Relaxed crystal structures

NiZn3 (Pm-3m), relaxed in r2SCAN:
{"group": "Pm-3m", "cell": {"a": 3.69}, "sites": [["Ni", "1a", 0, 0, 0], ["Zn", "3c", 0, 0.5, 0.5]]}

NiGa3 (P-3m1), relaxed in r2SCAN:
{"group": "P-3m1", "cell": {"a": 3.938, "c": 4.748}, "sites": [["Ni", "1a", 0, 0, 0], ["Ga", "1b", 0, 0, 0.5], ["Ga", "2d", "1/3", "2/3", 0.1788]]}

NiZn3 (P63/mmc), relaxed in r2SCAN:
{"group": "P6_3/mmc", "cell": {"a": 5.243, "c": 4.224}, "sites": [["Ni", "2c", "1/3", "2/3", 0.25], ["Zn", "6h", 0.8295, 0.659, 0.25]]}

NiAl3 (Cmcm), relaxed in r2SCAN:
{"group": "Cmcm", "cell": {"a": 3.637, "b": 8.558, "c": 7.418}, "sites": [["Ni", "4c", 0, 0.729, 0.25], ["Al", "4c", 0, 0.4395, 0.25], ["Al", "8f", 0, 0.1457, 0.0538]]}

NiZn3 (Cm), relaxed in r2SCAN:
{"group": "Cm", "cell": {"a": 12.335, "b": 12.352, "c": 8.714, "beta": 90.2}, "sites": [["Ni", "2a", 0, 0, 0], ["Ni", "2a", 0.1631, 0, 0.5139], ["Ni", "2a", 0.3313, 0, 0.9774], ["Ni", "2a", 0.4996, 0, 0.4959], ["Ni", "2a", 0.6632, 0, 0.0137], ["Ni", "4b", 0.1563, 0.1762, 0.3295], ["Ni", "4b", 0.1569, 0.3235, 0.831], ["Ni", "4b", 0.3393, 0.1754, 0.1609], ["Ni", "4b", 0.3395, 0.3284, 0.6601], ["Zn", "2a", 0.0429, 0, 0.2835], ["Zn", "2a", 0.1543, 0, 0.7996], ["Zn", "2a", 0.2428, 0, 0.2398], ["Zn", "2a", 0.3411, 0, 0.6937], ["Zn", "2a", 0.4462, 0, 0.2132], ["Zn", "2a", 0.5431, 0, 0.7797], ["Zn", "2a", 0.6481, 0, 0.2955], ["Zn", "2a", 0.743, 0, 0.7479], ["Zn", "2a", 0.8356, 0, 0.4802], ["Zn", "2a", 0.8388, 0, 0.1877], ["Zn", "2a", 0.9525, 0, 0.7213], ["Zn", "4b", 0.006, 0.1358, 0.5057], ["Zn", "4b", 0.0175, 0.3229, 0.3377], ["Zn", "4b", 0.0194, 0.178, 0.8385], ["Zn", "4b", 0.1577, 0.3772, 0.5446], ["Zn", "4b", 0.1622, 0.121, 0.0413], ["Zn", "4b", 0.186, 0.3167, 0.1276], ["Zn", "4b", 0.1914, 0.1837, 0.6283], ["Zn", "4b", 0.3144, 0.3081, 0.3696], ["Zn", "4b", 0.3152, 0.1864, 0.8689], ["Zn", "4b", 0.3329, 0.1113, 0.4435], ["Zn", "4b", 0.3339, 0.3839, 0.9453], ["Zn", "4b", 0.4714, 0.1755, 0.6527], ["Zn", "4b", 0.4755, 0.3242, 0.152], ["Zn", "4b", 0.4995, 0.1301, 0.9985]]}

NiZn3 (I4/mmm), relaxed in r2SCAN:
{"group": "I4/mmm", "cell": {"a": 3.606, "c": 7.733}, "sites": [["Ni", "2a", 0, 0, 0], ["Zn", "2b", 0, 0, 0.5], ["Zn", "4d", 0, 0.5, 0.25]]}
